Relaxed structures: amorphous Fe66Co19P15

A learned potential made each cell by melting and quenching, and DFT then relaxed it at 0 K.

A cell of the glass, with its volume free (19 Co, 66 Fe and 15 P atoms), relaxed in r2SCAN:
100
Lattice="10.561 0 0 0 10.561 0 0 0 10.561" pbc="T T T"
Fe 4.451 9.403 0.027
Co 3.137 0.936 0.218
Fe 7.703 2.184 0.311
Fe 10.102 2.766 0.44
Co 4.883 6.129 0.444
P 3.032 7.493 0.501
Fe 6.089 3.999 0.688
Fe 2.482 5.226 0.741
Co 1.886 2.905 0.797
Fe 10.459 5.135 0.774
Fe 8.346 8.544 0.76
Fe 0.699 7.596 1.043
Fe 0.751 0.652 1.168
Fe 7.347 6.257 1.272
Co 4.285 2.757 1.509
Fe 5.922 8.699 1.74
Co 7.417 0.079 1.8
Fe 2.667 9.419 2.031
Fe 4.791 0.363 2.065
P 9.097 1.54 2.105
Fe 8.359 4.034 2.078
Fe 9.9 9.613 2.165
Fe 9.412 6.941 2.511
Fe 2.555 1.411 2.577
Fe 6.758 2.258 2.749
Fe 3.485 6.728 2.734
Fe 0.419 2.948 2.84
Co 5.227 4.674 2.826
Fe 2.798 3.96 2.931
Fe 1.179 5.729 2.904
P 5.909 6.818 2.939
Co 1.009 8.101 3.325
Co 7.648 8.552 3.406
P 9.785 4.944 3.713
Fe 4.639 2.227 3.781
Fe 0.935 0.047 3.893
Fe 6.302 0.073 3.949
Fe 7.709 5.745 3.93
P 3.031 8.495 4.133
Fe 8.792 0.409 4.17
P 9.682 8.78 4.324
Fe 3.564 0.064 4.35
Fe 8.742 2.983 4.473
Fe 5.391 8.555 4.569
Fe 6.401 3.83 4.766
Fe 2.4 2.249 4.884
Fe 0.965 4.189 5.006
Fe 3.766 4.411 5.047
Fe 5.296 6.233 5.018
Fe 2.411 6.403 4.96
P 0.144 1.811 5.147
Fe 10.483 6.736 5.169
Fe 1.275 8.823 5.614
Fe 6.83 1.734 5.719
Fe 8.131 7.494 5.824
P 4.567 2.466 5.986
Fe 9.298 4.938 6.169
P 7.039 5.492 6.188
Fe 7.293 9.851 6.159
Fe 5.02 0.084 6.253
Fe 9.665 9.444 6.446
Co 8.979 1.433 6.496
Fe 3.598 8.806 6.533
Fe 2.018 0.533 6.605
Fe 3.89 6.156 6.902
Fe 5.865 7.826 7.029
Fe 1.19 5.271 7.12
Fe 0.645 2.789 7.19
Fe 2.943 3.602 7.233
P 1.964 7.32 7.226
Co 7.755 3.589 7.337
Fe 5.368 4.333 7.311
Co 10.028 7.2 7.56
Co 1.274 9.236 7.978
Fe 4.8 1.758 8.095
Co 7.715 6.245 8.121
P 9.721 0.21 8.201
Fe 7.289 0.911 8.369
Fe 8.123 8.789 8.42
Co 5.615 9.724 8.388
Co 9.868 4.886 8.545
Co 3.361 10.426 8.507
P 2.576 1.987 8.737
P 5.284 6.113 8.744
Fe 9.296 2.458 8.767
Co 3.652 7.91 8.859
Co 3.158 5.409 9.005
P 6.466 3.079 9.093
Co 0.854 0.911 9.36
Fe 1.277 3.906 9.351
Fe 1.144 6.711 9.392
Fe 10.265 8.944 9.71
Fe 4.1 3.438 9.793
Fe 6.464 7.647 9.851
Fe 9.133 6.771 9.981
Fe 8.16 4.516 10.077
Fe 1.983 9.372 10.275
P 6.83 9.958 10.285
Fe 9.087 0.319 10.429
Fe 5.488 1.294 10.455

A cell of the glass, with its volume free (19 Co, 66 Fe and 15 P atoms), relaxed in r2SCAN:
100
Lattice="10.5405 0 0 0 10.5405 0 0 0 10.5405" pbc="T T T"
Fe 2.54 1.423 0.255
Fe 6.319 8.221 0.355
Fe 0.055 7.629 0.511
P 2.088 6.761 0.714
Fe 1.788 9.494 0.833
Fe 0.108 0.822 0.938
Fe 6.746 2.172 0.94
P 8.53 6.781 0.891
Fe 3.828 8.148 1.044
Fe 8.822 9.209 1.2
Co 7.652 4.727 1.289
Fe 5.272 4.277 1.385
Fe 4.371 0.024 1.483
Fe 10.529 5.308 1.622
P 5.421 6.537 1.64
P 6.872 10.357 1.565
Co 1.359 2.93 1.849
Fe 9.23 2.996 1.793
Co 2.485 4.929 1.957
Fe 4.029 2.462 2.175
Fe 2.052 0.73 2.471
Co 7.337 7.114 2.622
Co 8.512 0.902 2.712
Fe 5.536 8.786 2.682
Fe 9.668 7.551 2.822
Fe 1.592 7.274 2.866
Fe 0.08 9.724 2.887
Fe 6.985 3.001 3.111
Co 2.917 9.142 3.245
Co 5.971 0.818 3.329
Fe 8.512 5.059 3.534
Fe 0.118 1.534 3.565
P 3.903 4.536 3.568
Co 5.981 5.334 3.616
Fe 4.041 6.97 3.624
P 3.846 0.697 3.759
Fe 0.221 3.92 3.752
Fe 7.697 9.399 3.763
Fe 2.369 2.704 4.124
P 0.055 6.113 4.228
P 8.885 2.607 4.505
Fe 5.002 2.852 4.527
P 6.304 7.484 4.565
Fe 1.716 0.016 4.918
Fe 2.155 5.337 4.856
Co 0.303 8.617 4.958
Fe 4.98 9.453 4.955
Co 8.721 7.209 5.078
Fe 9.291 0.052 5.187
Fe 7.093 3.824 5.373
Fe 2.705 7.885 5.413
Fe 6.914 1.03 5.552
Fe 4.514 5.167 5.814
Fe 4.31 1.049 5.884
Co 9.249 4.737 5.854
Fe 0.449 2.545 5.976
Co 6.799 5.997 6.148
Fe 7.295 8.944 6.128
Co 3.077 3.236 6.284
Fe 0.462 6.463 6.404
Fe 5.026 7.75 6.612
P 2.32 1.226 6.886
Fe 8.631 2.357 6.912
Fe 0.279 0.204 7
Fe 5.589 2.953 7.013
P 1.651 4.71 7.145
Fe 9.544 8.602 7.069
P 1.294 8.529 7.275
Fe 3.299 9.574 7.322
Fe 5.598 10.407 7.483
Co 8.673 6.473 7.555
Fe 2.928 6.686 7.652
Fe 8.281 10.508 7.826
Fe 7.517 4.431 7.908
Fe 10.088 4.184 8.049
P 5.364 5.803 7.997
Fe 3.666 4.371 8.248
Fe 4.016 1.689 8.398
Fe 1.66 2.803 8.449
P 6.76 8.634 8.38
Fe 6.916 1.87 8.681
Fe 0.204 7.019 8.68
Co 9.932 1.59 8.803
Fe 1.628 0.333 9.01
Fe 4.714 7.955 8.992
Co 2.206 8.185 9.421
Fe 8.526 7.983 9.472
Fe 10.252 9.609 9.481
Co 5.673 3.845 9.615
Fe 1.538 5.269 9.633
Fe 6.906 5.997 9.73
Fe 3.858 10.053 9.743
Co 8.323 3.339 9.862
Co 9.404 5.441 9.893
Fe 6.257 10.413 9.888
Fe 4.086 5.97 10.198
Fe 0.256 3.132 10.384
Fe 8.494 0.792 10.466
P 4.8 1.872 10.464
Fe 3.16 3.651 10.502

A cell of the glass, with its volume free (19 Co, 66 Fe and 15 P atoms), relaxed in r2SCAN:
100
Lattice="10.5437 0 0 0 10.5437 0 0 0 10.5437" pbc="T T T"
Fe 3.822 1.487 0.001
Fe 7.27 6.945 0.016
Fe 0.164 10.373 0.026
Co 9.433 5.514 0.127
Fe 4.483 7.128 0.063
Fe 7.475 3.945 0.185
P 6.044 8.937 0.263
Fe 1.514 2.138 0.761
Co 5.497 5.054 0.896
Fe 7.062 1.544 0.978
Fe 2.149 6.297 1.012
P 2.417 10.364 1.025
Fe 9.637 2.794 1.073
Fe 3.192 3.823 1.157
P 9.026 0.252 1.383
P 5.09 2.473 1.607
Fe 4.826 10.467 1.618
Fe 8.718 8.109 1.654
Co 3.408 8.442 1.749
Fe 0.802 8.655 1.736
P 10.359 6.666 1.815
Fe 0.476 4.609 2.014
Fe 8.072 5.575 2.088
Fe 5.983 7.527 2.114
Fe 7.149 9.865 2.139
Fe 0.576 0.524 2.31
Co 3.945 6.066 2.623
Co 7.08 3.361 2.705
Fe 3.157 1.2 2.986
P 5.894 5.215 3.111
Fe 1.145 2.713 3.264
P 2.401 4.692 3.261
Fe 8.784 1.466 3.351
Fe 4.299 3.515 3.425
Co 5.922 1.355 3.451
Fe 1.543 6.92 3.509
Fe 9.748 9.519 3.53
Fe 9.328 3.826 3.584
Co 2.132 9.439 3.615
Fe 5.275 9.358 3.819
Fe 7.704 7.945 3.858
Fe 9.599 6.321 3.991
P 3.675 7.782 3.975
P 7.368 10.412 4.337
Co 0.956 0.745 4.582
Co 7.541 5.151 4.622
Fe 5.732 6.87 4.568
Fe 0.897 4.752 4.951
P 4.499 1.965 5.163
Co 7.784 2.628 5.249
Fe 5.651 3.983 5.343
Fe 3.619 5.568 5.275
Fe 10.337 2.514 5.37
Fe 3.156 0.065 5.46
P 9.278 8.277 5.506
Fe 5.739 0.285 5.791
Fe 9.279 0.255 5.831
Fe 2.593 3.064 5.909
Fe 2.313 7.586 5.862
Fe 0.715 9.352 5.867
Fe 9.28 4.538 6.135
Co 0.151 6.71 6.059
Co 4.517 8.359 6.118
Fe 6.912 8.74 6.099
Fe 8.055 6.594 6.382
Fe 5.685 6.263 6.81
Fe 1.288 1.201 6.977
Co 6.029 2.205 7.13
Fe 7.161 4.259 7.337
Fe 2.134 5.433 7.335
Co 9.062 2.054 7.35
Fe 0.614 3.625 7.415
Co 4.337 4.281 7.483
Fe 2.615 9.574 7.6
P 5.069 9.821 7.649
Fe 7.575 0.101 7.716
Fe 3.895 1.34 7.746
Fe 0.946 7.961 7.919
Fe 8.777 8.334 7.93
Co 10.238 5.861 8.239
Fe 3.677 7.236 8.157
Fe 10.268 10.231 8.19
Co 6.23 8.102 8.464
P 8.09 6.007 8.705
Co 2.556 2.95 8.813
P 7.193 2.447 8.931
Fe 9.177 3.799 8.96
Fe 5.774 5.593 9.12
Fe 0.308 2.004 9.193
Co 2.085 0.469 9.32
P 1.541 6.393 9.358
Fe 6.019 0.5 9.527
Fe 5.123 3.219 9.611
Fe 3.42 5.075 9.659
Fe 8.751 1.208 9.781
Fe 4.112 9.578 9.753
Fe 0.929 4.255 10.038
Fe 2.012 8.531 10.033
Fe 8.148 9.453 10.049
Fe 10.082 7.873 10.064

A cell of the glass, with its volume free (19 Co, 66 Fe and 15 P atoms), relaxed in r2SCAN:
100
Lattice="10.5756 0 0 0 10.5756 0 0 0 10.5756" pbc="T T T"
Fe 4.808 0.075 0.184
Fe 6.275 6.354 0.277
Fe 4.246 8.135 0.252
Co 0.694 0.146 0.476
Fe 2.778 1.417 0.52
Fe 8.857 4.921 0.62
Fe 6.631 8.939 0.728
Co 2.313 6.14 0.784
Fe 7.965 2.342 0.886
Fe 4.875 2.593 0.859
P 6.625 4.117 0.88
Fe 0.005 2.504 1.177
Co 8.371 7.459 1.244
P 10.457 8.698 1.215
Co 2.187 3.559 1.435
Fe 4.469 5.126 1.434
Co 2.627 9.573 1.468
Fe 8.932 10.419 1.601
Fe 6.4 0.732 1.783
Fe 0.429 5.047 1.952
P 4.083 1.023 2.522
Fe 6.033 7.473 2.527
Co 4.91 9.548 2.476
Co 7.052 5.398 2.647
Co 3.67 7.543 2.594
Co 1.848 1.236 2.718
Fe 1.387 7.62 2.73
P 9.149 5.934 2.757
Fe 9.062 3.536 2.88
Fe 6.155 3.074 2.994
Fe 0.489 9.899 3.05
Fe 2.493 5.449 3.082
P 10.242 1.405 3.201
Fe 3.686 3.287 3.203
Fe 9.513 8.049 3.278
Fe 7.984 1.364 3.361
Fe 7.299 9.52 3.421
Fe 1.085 3.356 3.696
Fe 4.681 5.666 3.824
Fe 2.821 9.607 4.122
Fe 0.436 5.867 4.399
Fe 5.541 0.696 4.5
Fe 5.023 8.465 4.622
Co 8.685 5.083 4.724
Fe 3.018 1.577 4.773
P 6.529 4.902 4.803
Co 9.689 2.545 5.023
Fe 7.094 7.204 5.017
Fe 2.849 7.166 5.054
Fe 0.631 8.375 5.093
P 8.723 8.86 5.143
Fe 7.316 2.842 5.254
Co 4.875 3.464 5.269
Fe 0.852 0.347 5.378
Fe 2.643 4.579 5.407
Fe 8.468 0.643 5.647
P 1.24 2.691 5.94
Co 5.059 6.027 6.114
Fe 6.793 9.623 6.112
Fe 9.495 6.902 6.17
Fe 10.169 4.364 6.409
Fe 4.076 10.034 6.523
P 4.2 1.932 6.644
Co 1.348 6.264 6.685
Fe 7.681 5.419 6.926
P 5.545 8.032 6.94
Fe 9.83 9.5 6.877
Fe 6.23 1.191 6.992
Co 1.954 9.041 7.005
Fe 2.217 1.093 7.329
Co 10.327 1.575 7.32
Co 8.182 2.63 7.395
Fe 5.959 3.736 7.394
Fe 3.709 4.971 7.671
Fe 7.898 8.025 7.674
Fe 1.469 3.947 7.89
Fe 3.597 7.675 8.02
Fe 8.18 0.164 8.092
P 0.25 7.842 8.079
Co 6.061 6.39 8.446
Fe 9.899 5.682 8.453
Fe 5.694 9.857 8.618
Fe 0.529 10.312 8.643
P 9.858 3.327 8.73
Fe 4.046 1.915 8.928
Fe 1.828 6.234 9.002
Fe 3.104 10.084 9.135
Fe 7.686 4.235 9.207
Fe 6.534 1.958 9.417
Fe 1.24 2.027 9.462
Fe 5.295 4.209 9.602
P 8.12 6.758 9.615
Co 9.437 1.314 9.813
P 4.08 6.121 9.757
Fe 9.213 9.083 9.779
Fe 2.985 3.99 9.929
Fe 1.573 8.481 10.081
P 7.515 0.163 10.328
Fe 0.611 4.402 10.272
Fe 10.446 6.81 10.546
